Relaxed structures from a DFT study of gaseous SiH2F(NsBu2); name: (di-sec-butylamino)fluorosilane

They can include metastable forms and fragments. An ion may have rearranged or come apart. Learned potentials proposed many of the starting structures.

The neutral form of SiH2F(NsBu2) (8 C, 1 F, 20 H, 1 N and 1 Si atoms, singlet), relaxed in ωB97X-D3(BJ):
31
pbc="F F F"
Si 1.61 1.57 0.639
H 1.35 2.534 1.732
H 2.163 2.209 -0.576
F 2.805 0.625 1.176
C 0.896 -1.689 -2.608
C 1.121 -0.831 -1.364
C -0.06 0.084 -1.005
C -0.385 1.093 -2.11
N 0.165 0.756 0.287
C -0.865 0.588 1.325
C -2.224 1.129 0.875
C -0.97 -0.857 1.837
C 0.299 -1.363 2.517
H 1.727 -2.397 -2.75
H -0.032 -2.278 -2.521
H 0.822 -1.08 -3.522
H 2.029 -0.216 -1.499
H 1.32 -1.48 -0.496
H -0.939 -0.569 -0.88
H -0.678 0.59 -3.044
H 0.489 1.729 -2.325
H -1.212 1.748 -1.801
H -0.536 1.206 2.179
H -2.951 1.08 1.701
H -2.638 0.545 0.037
H -2.136 2.178 0.552
H -1.814 -0.905 2.547
H -1.246 -1.524 1.001
H 0.169 -2.392 2.888
H 1.158 -1.356 1.83
H 0.565 -0.728 3.379

The cation of SiH2F(NsBu2) (8 C, 1 F, 20 H, 1 N and 1 Si atoms, charge +1, doublet), relaxed in ωB97X-D3(BJ):
31
pbc="F F F"
Si 1.005 0.679 1.919
H 1.678 -0.416 2.621
H -0.083 1.328 2.66
F 2.061 1.726 1.372
C -2.236 -1.377 1.329
C -0.836 -1.985 1.355
C 0.097 -1.458 0.242
C 1.462 -2.16 0.238
N 0.245 -0.014 0.411
C -0.252 0.856 -0.643
C -0.709 2.214 -0.121
C 0.877 0.946 -1.718
C 0.439 1.744 -2.945
H -2.87 -1.841 2.098
H -2.725 -1.538 0.355
H -2.224 -0.292 1.528
H -0.356 -1.832 2.338
H -0.887 -3.076 1.216
H -0.394 -1.611 -0.732
H 2.147 -1.709 -0.495
H 1.939 -2.15 1.228
H 1.302 -3.21 -0.047
H -1.101 0.323 -1.104
H 0.131 2.828 0.238
H -1.455 2.106 0.679
H -1.19 2.764 -0.941
H 1.767 1.4 -1.254
H 1.15 -0.078 -2.018
H 0.284 2.807 -2.713
H -0.489 1.341 -3.38
H 1.223 1.686 -3.714

The neutral form of SiHF(NsBu2) (8 C, 1 F, 19 H, 1 N and 1 Si atoms, doublet), relaxed in ωB97X-D3(BJ):
30
pbc="F F F"
Si -0.659 -0.642 -2.134
H -1.855 -1.534 -2.079
F -1.204 0.78 -2.693
C -2.562 0.645 0.799
C -1.396 -0.075 1.472
C -0.761 -1.155 0.581
C 0.078 -2.148 1.388
N -0.026 -0.556 -0.551
C 1.298 0.033 -0.279
C 2.43 -0.919 -0.684
C 1.477 1.395 -0.963
C 0.554 2.493 -0.444
H -2.263 1.086 -0.164
H -3.391 -0.053 0.599
H -2.952 1.458 1.432
H -1.747 -0.55 2.404
H -0.618 0.648 1.771
H -1.59 -1.728 0.133
H -0.549 -2.627 2.156
H 0.486 -2.938 0.739
H 0.916 -1.658 1.908
H 1.358 0.207 0.809
H 2.321 -1.9 -0.202
H 3.413 -0.503 -0.409
H 2.416 -1.075 -1.775
H 2.528 1.701 -0.828
H 1.343 1.271 -2.054
H -0.502 2.24 -0.609
H 0.751 3.447 -0.958
H 0.704 2.657 0.636

The cation of SiHF(NsBu2) (8 C, 1 F, 19 H, 1 N and 1 Si atoms, charge +1, singlet), relaxed in ωB97X-D3(BJ):
30
pbc="F F F"
Si -0.027 -0.208 -2.015
H -1.293 -0.14 -2.744
F 1.21 -0.285 -2.966
C -2.422 1.141 0.338
C -1.879 -0.053 1.118
C -1.194 -1.103 0.241
C -0.856 -2.395 0.977
N 0.035 -0.553 -0.422
C 1.186 -0.124 0.42
C 2.467 -0.854 0.024
C 1.3 1.412 0.369
C 1.347 2.001 -1.034
H -1.621 1.712 -0.162
H -3.144 0.821 -0.432
H -2.944 1.843 1.003
H -2.709 -0.559 1.638
H -1.189 0.275 1.913
H -1.89 -1.357 -0.58
H -1.781 -2.855 1.356
H -0.362 -3.116 0.309
H -0.201 -2.213 1.842
H 0.932 -0.408 1.449
H 2.321 -1.943 0.074
H 3.279 -0.586 0.716
H 2.8 -0.6 -0.994
H 0.461 1.858 0.924
H 2.218 1.704 0.902
H 2.196 1.656 -1.638
H 1.371 3.101 -1.013
H 0.39 1.829 -1.615

The anion of SiHF(NsBu2) (8 C, 1 F, 19 H, 1 N and 1 Si atoms, charge -1, singlet), relaxed in ωB97X-D3(BJ):
30
pbc="F F F"
Si -1.701 -0.548 -1.712
H -0.788 -0.508 -2.965
F -2.099 1.119 -1.795
C -1.976 0.818 1.816
C -0.741 -0.073 1.938
C -0.666 -1.132 0.817
C 0.266 -2.288 1.214
N -0.379 -0.563 -0.494
C 0.991 -0.1 -0.71
C 1.807 -1.091 -1.559
C 1.068 1.303 -1.339
C 0.536 2.422 -0.448
H -2.069 1.216 0.795
H -2.894 0.24 2.018
H -1.945 1.665 2.523
H -0.745 -0.577 2.923
H 0.176 0.543 1.915
H -1.679 -1.564 0.721
H -0.066 -2.75 2.16
H 0.263 -3.062 0.431
H 1.307 -1.95 1.359
H 1.494 -0.022 0.275
H 1.811 -2.091 -1.099
H 2.855 -0.758 -1.677
H 1.349 -1.178 -2.556
H 2.125 1.506 -1.595
H 0.506 1.286 -2.287
H -0.531 2.269 -0.245
H 0.647 3.405 -0.938
H 1.077 2.463 0.514
